Relaxed structures from a DFT study of interstitial Ni at the P core of the 30° Shockley partial in GaP (F-43m)

They can include metastable forms and reference structures, such as a clean host or a free molecule. Learned potentials proposed many of the starting structures, and made any amorphous part.

The defect in the dipole's cell (Ga288NiP288), relaxed in r2SCAN:
577
Lattice="20.6184 -18.908 0.9328 19.5518 18.908 -0.8187 0 0 15.4207" pbc="T T T"
P 12.022 9.052 -0.34
Ga 27.624 9.852 -0.283
P 16.537 5.897 -0.175
Ga 25.445 6.679 -0.199
P 18.744 9.035 -0.156
P 25.416 9.04 -0.204
Ga 14.266 9.829 -0.222
Ga 20.972 9.818 -0.152
P 14.287 12.194 -0.196
Ga 16.597 3.538 -0.112
Ga 23.291 3.531 -0.093
P 23.228 5.891 -0.146
Ga 18.769 6.675 -0.144
P 20.975 12.181 -0.118
Ga 16.529 12.972 -0.124
Ga 23.198 12.968 -0.15
P 23.228 15.332 -0.073
Ga 14.52 0.399 0.029
Ga 21.183 0.384 0.041
P 16.589 15.332 -0.039
Ga 18.829 16.131 -0.013
P 12.307 -0.404 0.077
Ga 12.438 -2.763 0.241
Ga 25.829 -2.749 0.229
Ga 8.575 -0.163 0.228
P 28.17 -6.676 0.39
Ga 10.274 -5.929 0.415
P 10.239 -3.569 0.378
P 30.426 -3.451 0.389
Ga 30.409 -5.837 0.482
P 8.06 -6.706 0.561
Ga 5.869 -2.72 0.657
P 6.039 -0.32 0.695
Ga 32.693 -2.701 0.828
Ga 3.814 0.425 0.935
P 39.634 -0.409 1.074
Ga 37.433 0.398 1.126
P 32.869 -0.355 1.231
P 4.085 2.774 1.176
Ga 6.365 3.536 1.25
P 6.4 5.9 1.338
Ga 33.166 3.606 1.44
P 33.203 5.956 1.472
Ga 8.651 6.664 1.508
P 10.993 2.721 1.649
P 30.955 2.888 1.607
Ga 28.761 6.739 1.604
P 28.742 9.089 1.621
Ga 10.899 9.863 1.562
Ga 13.226 3.542 1.741
P 13.17 5.901 1.665
P 26.563 5.906 1.719
Ga 15.409 6.682 1.74
P 15.39 9.044 1.719
Ga 24.302 9.815 1.733
P 17.725 2.748 1.837
P 24.41 2.747 1.837
Ga 19.951 3.528 1.847
Ga 26.618 3.542 1.774
P 19.888 5.888 1.791
Ga 22.112 6.671 1.781
P 22.082 9.031 1.772
Ga 17.626 9.823 1.769
P 17.639 12.185 1.804
P 24.29 12.174 1.765
Ga 19.87 12.971 1.821
P 28.89 -0.392 1.881
Ga 24.538 0.387 1.934
P 19.919 15.333 1.904
Ga 22.146 16.133 1.883
P 15.617 -0.394 1.992
P 22.327 -0.406 1.968
Ga 17.84 0.391 1.967
P 18.013 -16.142 2.125
Ga 20.237 -15.345 2.098
P 20.234 -3.546 2.099
Ga 15.757 -2.752 2.109
Ga 22.459 -2.764 2.106
Ga 11.318 0.414 2.059
P 20.3 -12.985 2.17
Ga 15.866 -12.179 2.22
Ga 22.533 -12.201 2.185
P 15.869 -9.823 2.237
P 22.554 -9.839 2.206
Ga 18.091 -9.044 2.2
P 18.068 -6.685 2.178
P 24.783 -6.698 2.221
Ga 13.601 -5.902 2.238
Ga 20.292 -5.904 2.168
P 13.543 -3.541 2.177
P 26.975 -3.54 2.198
Ga 29.206 -2.71 2.239
Ga 30.941 0.629 2.24
Ga 24.792 -9.063 2.252
Ga 11.409 -9.038 2.342
P 11.381 -6.675 2.348
Ga 27.017 -5.901 2.291
P 29.285 -9.864 2.398
P 31.535 -6.665 2.445
Ga 9.158 -2.879 2.37
P 9.17 -0.51 2.359
Ga 6.943 -5.935 2.502
P 6.938 -3.572 2.556
Ga 33.786 -5.909 2.654
P 33.838 -3.547 2.738
Ga 36.102 -2.776 2.83
Ga 7.032 0.448 2.834
P 2.756 -0.405 2.867
Ga 0.548 0.403 2.916
P 36.336 -0.418 3.035
Ga 34.144 0.364 3.128
P 7.466 2.751 3.214
P 34.25 2.755 3.324
Ga 32.096 6.735 3.412
Ga 9.77 3.449 3.504
Ga 29.888 3.7 3.544
P 9.773 5.839 3.473
P 29.86 6.025 3.532
P 12.017 9.045 3.517
Ga 12.014 6.666 3.567
P 25.417 9.041 3.649
Ga 14.26 9.829 3.635
Ga 27.629 9.843 3.567
P 14.365 2.744 3.705
P 27.73 2.758 3.694
Ga 16.598 3.534 3.749
P 16.535 5.892 3.683
P 23.233 5.89 3.706
Ga 18.767 6.672 3.713
Ga 25.449 6.682 3.652
P 18.742 9.033 3.699
Ga 20.97 9.816 3.704
P 14.279 12.197 3.662
P 20.974 12.177 3.738
Ga 16.521 12.972 3.735
Ga 23.196 12.964 3.712
Ga 27.805 0.374 3.824
P 21.078 2.742 3.782
Ga 23.293 3.529 3.758
P 16.574 15.334 3.825
P 23.233 15.328 3.789
Ga 18.813 16.132 3.845
P 18.995 -0.402 3.89
P 25.61 -0.407 3.899
Ga 14.525 0.393 3.935
Ga 21.206 0.384 3.88
P 21.338 -16.138 4.019
Ga 23.577 -15.341 4.037
P 16.892 -3.545 4.032
Ga 19.109 -2.759 4.013
P 12.308 -0.414 4.049
Ga 16.905 -15.347 4.068
P 16.965 -12.983 4.131
P 23.647 -12.981 4.117
Ga 19.187 -12.196 4.104
P 19.203 -9.834 4.125
Ga 21.431 -9.053 4.129
P 14.732 -6.689 4.149
P 21.415 -6.692 4.105
Ga 16.95 -5.903 4.102
Ga 23.647 -5.915 4.133
P 23.591 -3.555 4.056
Ga 12.449 -2.773 4.12
Ga 25.82 -2.758 4.091
Ga 25.891 -12.205 4.188
P 12.54 -9.826 4.24
P 25.921 -9.837 4.197
Ga 14.757 -9.044 4.171
P 28.173 -6.668 4.245
P 30.441 -3.444 4.24
Ga 28.164 -9.046 4.299
Ga 10.271 -5.922 4.308
Ga 30.414 -5.832 4.335
P 10.241 -3.55 4.331
P 8.058 -6.708 4.41
Ga 5.901 -2.793 4.55
Ga 32.73 -2.731 4.67
Ga 31.009 0.628 4.723
P 6.048 -0.426 4.756
Ga 3.853 0.409 4.82
P 39.588 -0.406 4.937
Ga 37.384 0.4 5.004
P 4.07 2.769 5.033
P 33.058 -0.41 5.075
Ga 6.324 3.559 5.122
P 6.388 5.916 5.199
Ga 33.186 3.612 5.272
P 33.209 5.961 5.32
P 30.989 2.874 5.422
Ga 8.644 6.667 5.362
Ga 10.896 9.864 5.417
P 10.946 2.672 5.511
P 13.153 5.875 5.52
Ga 28.755 6.738 5.483
P 28.742 9.082 5.482
Ga 13.2 3.506 5.597
Ga 26.609 3.542 5.609
P 19.892 5.888 5.645
P 26.558 5.904 5.574
Ga 15.396 6.668 5.594
Ga 22.115 6.668 5.634
P 15.383 9.032 5.571
P 22.08 9.026 5.627
Ga 17.621 9.814 5.623
Ga 24.3 9.805 5.589
P 24.288 12.161 5.624
P 29.065 -0.34 5.727
P 17.74 2.747 5.69
P 24.403 2.744 5.692
Ga 19.961 3.53 5.701
P 17.635 12.176 5.657
Ga 19.864 12.964 5.674
Ga 22.133 16.13 5.736
P 15.706 -0.407 5.828
P 22.305 -0.411 5.832
Ga 17.901 0.392 5.809
Ga 24.507 0.384 5.811
P 19.911 15.326 5.753
P 17.999 -16.14 5.984
Ga 20.225 -15.342 5.956
P 20.295 -12.981 6.027
Ga 22.527 -12.193 6.045
P 18.067 -6.686 6.034
Ga 20.292 -5.907 6.025
P 13.587 -3.573 6.022
P 20.232 -3.548 5.955
Ga 15.79 -2.766 5.959
Ga 22.456 -2.768 5.963
Ga 11.182 0.36 6.02
Ga 15.871 -12.178 6.072
P 15.871 -9.822 6.092
P 22.553 -9.832 6.064
Ga 24.791 -9.052 6.114
Ga 18.092 -9.044 6.056
P 24.788 -6.687 6.079
Ga 13.623 -5.93 6.087
Ga 27.026 -5.886 6.146
P 26.996 -3.52 6.051
Ga 29.234 -2.677 6.088
Ga 11.424 -9.09 6.183
P 11.418 -6.748 6.176
P 29.282 -9.862 6.252
P 31.531 -6.664 6.302
Ga 6.95 -5.974 6.369
P 6.947 -3.628 6.448
Ga 9.156 -2.894 6.354
Ga 33.781 -5.907 6.518
P 33.825 -3.543 6.615
Ga 36.084 -2.763 6.695
P 2.715 -0.407 6.706
Ga 7.072 0.413 6.737
Ga 0.528 0.406 6.755
P 36.27 -0.399 6.929
P 9.156 -0.603 7.046
Ga 34.058 0.425 7.049
P 7.46 2.737 7.049
P 34.235 2.792 7.192
P 9.769 5.846 7.325
Ga 32.094 6.715 7.271
Ga 9.76 3.462 7.357
Ga 29.893 3.592 7.38
P 29.875 5.951 7.379
Ga 12.012 6.667 7.42
P 12.016 9.045 7.369
Ga 27.624 9.824 7.425
P 27.71 2.772 7.54
P 16.538 5.896 7.535
Ga 25.444 6.67 7.51
P 25.414 9.026 7.505
Ga 14.26 9.824 7.488
P 14.283 12.189 7.514
Ga 27.878 0.419 7.619
P 14.381 2.741 7.551
P 21.08 2.74 7.64
Ga 16.607 3.539 7.596
Ga 23.294 3.528 7.616
P 23.228 5.886 7.563
Ga 18.77 6.673 7.566
P 18.741 9.032 7.554
Ga 20.968 9.812 7.559
P 20.966 12.171 7.594
Ga 16.524 12.969 7.586
Ga 23.187 12.952 7.565
P 23.206 15.311 7.64
P 25.664 -0.396 7.728
Ga 14.638 0.396 7.744
Ga 21.201 0.382 7.749
P 16.582 15.33 7.671
Ga 18.819 16.13 7.698
P 12.482 -0.449 7.815
P 18.994 -0.403 7.762
P 21.331 -16.137 7.874
Ga 16.903 -15.342 7.931
Ga 23.569 -15.34 7.896
P 16.899 -3.55 7.897
P 23.597 -3.55 7.912
Ga 19.114 -2.761 7.873
Ga 25.827 -2.75 7.94
P 16.962 -12.978 7.991
P 23.643 -12.981 7.973
Ga 19.187 -12.194 7.964
P 19.203 -9.832 7.984
Ga 14.754 -9.055 8.03
Ga 21.432 -9.051 7.99
P 14.734 -6.699 8.014
P 21.417 -6.69 7.963
Ga 16.951 -5.908 7.962
Ga 23.65 -5.912 7.992
Ga 12.498 -2.815 7.961
Ga 25.887 -12.208 8.054
P 12.536 -9.842 8.106
P 25.918 -9.84 8.059
P 28.169 -6.67 8.102
Ga 10.319 -6.071 8.138
P 10.351 -3.757 8.131
P 30.426 -3.447 8.099
Ga 28.161 -9.048 8.155
Ga 30.408 -5.834 8.193
P 8.072 -6.745 8.267
Ga 5.859 -2.799 8.394
Ga 32.693 -2.699 8.538
P 5.901 -0.428 8.572
Ga 3.757 0.418 8.671
P 39.623 -0.41 8.795
Ga 37.425 0.399 8.843
P 32.871 -0.353 8.941
P 4.061 2.766 8.888
Ga 6.338 3.52 8.98
P 6.392 5.886 9.058
Ga 33.165 3.606 9.154
P 33.201 5.955 9.188
Ga 8.643 6.661 9.219
P 9.22 -0.615 9.319
P 10.993 2.695 9.334
P 30.953 2.889 9.318
Ga 28.76 6.727 9.316
P 28.746 9.071 9.333
Ga 10.895 9.861 9.271
Ga 13.223 3.53 9.44
P 13.167 5.892 9.369
P 26.562 5.899 9.431
Ga 15.406 6.678 9.448
P 15.387 9.04 9.428
Ga 24.302 9.807 9.442
P 17.737 2.748 9.545
P 24.409 2.744 9.549
Ga 26.617 3.537 9.485
P 19.891 5.888 9.5
Ga 22.114 6.669 9.491
P 22.082 9.027 9.481
Ga 17.623 9.819 9.479
P 17.633 12.18 9.514
P 24.295 12.163 9.472
Ga 19.863 12.964 9.531
P 28.888 -0.391 9.593
Ga 24.538 0.385 9.648
Ga 19.958 3.531 9.556
P 19.906 15.326 9.614
Ga 22.13 16.122 9.591
P 15.695 -0.403 9.704
P 22.327 -0.407 9.685
Ga 11.318 0.367 9.662
Ga 17.892 0.393 9.682
P 18.006 -16.14 9.839
Ga 20.23 -15.344 9.816
P 20.236 -3.546 9.815
Ga 15.793 -2.762 9.821
Ga 22.46 -2.764 9.82
P 20.297 -12.983 9.886
Ga 15.864 -12.181 9.933
Ga 22.53 -12.201 9.906
P 22.552 -9.839 9.924
Ga 18.09 -9.045 9.914
P 18.068 -6.686 9.894
P 24.782 -6.701 9.94
Ga 20.293 -5.905 9.883
P 13.593 -3.573 9.895
P 26.973 -3.539 9.91
P 15.868 -9.824 9.953
Ga 24.792 -9.068 9.979
Ga 13.624 -5.931 9.95
Ga 27.015 -5.901 10.004
Ga 9.199 -2.909 9.981
Ga 29.205 -2.71 9.95
Ga 30.94 0.63 9.952
P 29.281 -9.866 10.107
Ga 11.428 -9.098 10.061
P 11.424 -6.758 10.068
P 31.532 -6.667 10.155
Ga 6.961 -5.97 10.208
P 6.978 -3.624 10.258
Ga 33.784 -5.91 10.364
P 33.835 -3.548 10.448
Ga 7.208 0.327 10.405
Ga 36.099 -2.777 10.542
P 2.727 -0.421 10.597
Ga 0.529 0.401 10.647
P 36.332 -0.419 10.751
Ga 34.141 0.364 10.843
P 7.521 2.659 10.879
P 34.247 2.755 11.04
Ga 32.097 6.73 11.137
Ga 9.793 3.447 11.194
P 9.78 5.836 11.171
P 29.859 6.024 11.248
P 12.017 9.046 11.223
Ga 29.888 3.699 11.258
Ga 12.018 6.668 11.27
Ga 14.26 9.83 11.344
Ga 27.632 9.832 11.279
P 14.372 2.75 11.404
P 27.73 2.758 11.407
P 16.538 5.895 11.39
P 23.232 5.889 11.418
Ga 18.769 6.673 11.421
Ga 25.449 6.679 11.364
P 18.742 9.032 11.408
P 25.418 9.037 11.359
Ga 20.969 9.812 11.413
P 14.278 12.197 11.371
P 20.972 12.172 11.446
Ga 16.52 12.971 11.446
Ga 23.193 12.953 11.414
Ga 27.803 0.374 11.536
P 21.078 2.743 11.495
Ga 16.602 3.537 11.452
Ga 23.292 3.529 11.471
P 16.572 15.332 11.537
P 23.226 15.311 11.486
P 12.347 -0.42 11.639
P 18.998 -0.4 11.623
P 25.608 -0.407 11.614
Ga 14.546 0.398 11.592
Ga 21.208 0.385 11.603
Ga 18.81 16.129 11.558
P 21.336 -16.142 11.735
Ga 19.113 -2.758 11.732
Ga 23.58 -15.354 11.758
Ga 16.902 -15.347 11.783
P 16.962 -12.982 11.847
P 23.649 -12.993 11.836
Ga 19.184 -12.196 11.819
P 19.2 -9.833 11.841
Ga 21.429 -9.052 11.845
P 21.413 -6.691 11.82
Ga 16.952 -5.903 11.821
Ga 23.645 -5.913 11.848
P 23.59 -3.554 11.771
P 16.898 -3.544 11.76
Ga 12.464 -2.778 11.802
Ga 25.819 -2.758 11.804
Ga 25.904 -12.248 11.924
P 25.926 -9.867 11.921
Ga 14.757 -9.045 11.891
P 14.736 -6.69 11.878
P 10.273 -3.599 11.939
P 12.543 -9.833 11.979
Ga 28.162 -9.056 12.012
P 28.172 -6.675 11.957
Ga 10.287 -5.957 11.977
Ga 30.412 -5.836 12.046
P 30.439 -3.448 11.95
P 8.068 -6.724 12.122
Ga 5.891 -2.818 12.211
Ga 32.728 -2.733 12.382
P 6.153 -0.482 12.401
Ga 31.007 0.627 12.434
Ga 3.921 0.374 12.515
P 39.582 -0.411 12.661
Ga 37.379 0.399 12.723
P 4.098 2.734 12.737
P 33.055 -0.412 12.788
Ga 6.392 3.399 12.838
P 6.423 5.813 12.925
Ga 33.185 3.612 12.989
P 33.209 5.96 13.043
P 30.989 2.873 13.136
Ga 8.654 6.644 13.071
Ga 10.895 9.857 13.126
P 10.985 2.728 13.198
P 13.169 5.899 13.225
Ga 28.756 6.744 13.199
P 28.742 9.091 13.201
Ga 13.22 3.539 13.296
Ga 26.609 3.545 13.322
P 26.558 5.908 13.287
Ga 15.408 6.681 13.302
Ga 22.114 6.669 13.345
P 15.39 9.042 13.281
P 22.081 9.028 13.336
Ga 17.626 9.819 13.333
Ga 24.302 9.809 13.298
P 24.291 12.166 13.328
P 9.003 -0.472 13.425
P 29.065 -0.342 13.438
P 17.731 2.749 13.401
P 24.402 2.747 13.405
Ga 19.955 3.529 13.412
P 19.89 5.888 13.356
P 17.639 12.18 13.367
Ga 19.869 12.966 13.383
Ga 22.143 16.124 13.44
P 15.65 -0.396 13.544
Ga 11.194 0.397 13.512
Ga 17.863 0.393 13.528
Ga 24.506 0.387 13.526
P 19.918 15.327 13.462
P 22.304 -0.408 13.552
P 17.999 -16.141 13.696
Ga 20.227 -15.345 13.67
P 20.295 -12.984 13.739
Ga 20.29 -5.904 13.74
P 13.561 -3.548 13.741
P 20.23 -3.546 13.674
Ga 15.77 -2.754 13.672
Ga 22.454 -2.765 13.678
Ga 15.869 -12.176 13.788
Ga 22.528 -12.199 13.757
P 15.87 -9.82 13.811
P 22.554 -9.836 13.775
Ga 24.794 -9.058 13.824
Ga 18.09 -9.042 13.771
P 18.066 -6.683 13.752
P 24.789 -6.692 13.789
Ga 13.61 -5.908 13.802
P 26.997 -3.523 13.762
Ga 9.117 -2.825 13.847
Ga 29.234 -2.679 13.799
Ga 11.415 -9.055 13.909
P 11.397 -6.701 13.903
Ga 27.026 -5.89 13.856
P 29.283 -9.879 13.962
P 31.53 -6.669 14.012
Ga 6.95 -5.96 14.069
P 6.939 -3.61 14.134
Ga 33.78 -5.909 14.229
Ni 7.029 0.532 14.166
P 33.824 -3.545 14.326
Ga 36.085 -2.766 14.407
P 2.759 -0.415 14.401
Ga 0.556 0.402 14.461
P 36.266 -0.402 14.643
Ga 34.056 0.422 14.761
P 7.552 2.607 14.847
P 34.237 2.787 14.903
P 9.79 5.855 15.037
Ga 32.09 6.733 14.986
Ga 9.783 3.474 15.065
Ga 29.894 3.596 15.092
P 29.875 5.956 15.093
Ga 12.027 6.676 15.129
Ga 27.88 0.421 15.329
P 14.364 2.753 15.262
P 27.711 2.774 15.251
P 25.668 -0.395 15.439
P 21.075 2.742 15.352
P 18.968 -0.4 15.476
P 21.347 -16.141 15.58
Ga 23.592 -15.355 15.595
Ga 16.904 -15.343 15.642
P 16.88 -3.539 15.611
P 23.599 -3.548 15.621
Ga 19.099 -2.757 15.586
P 16.964 -12.98 15.702
P 23.653 -12.993 15.677
Ga 19.187 -12.195 15.673
Ga 25.903 -12.231 15.746
P 19.205 -9.833 15.693
Ga 21.433 -9.05 15.697
Ga 14.748 -9.041 15.744
P 14.721 -6.682 15.728
P 21.418 -6.69 15.672
Ga 16.941 -5.899 15.675
Ga 23.651 -5.909 15.698
P 25.925 -9.857 15.758
P 12.528 -9.817 15.825
Ga 28.164 -9.056 15.862
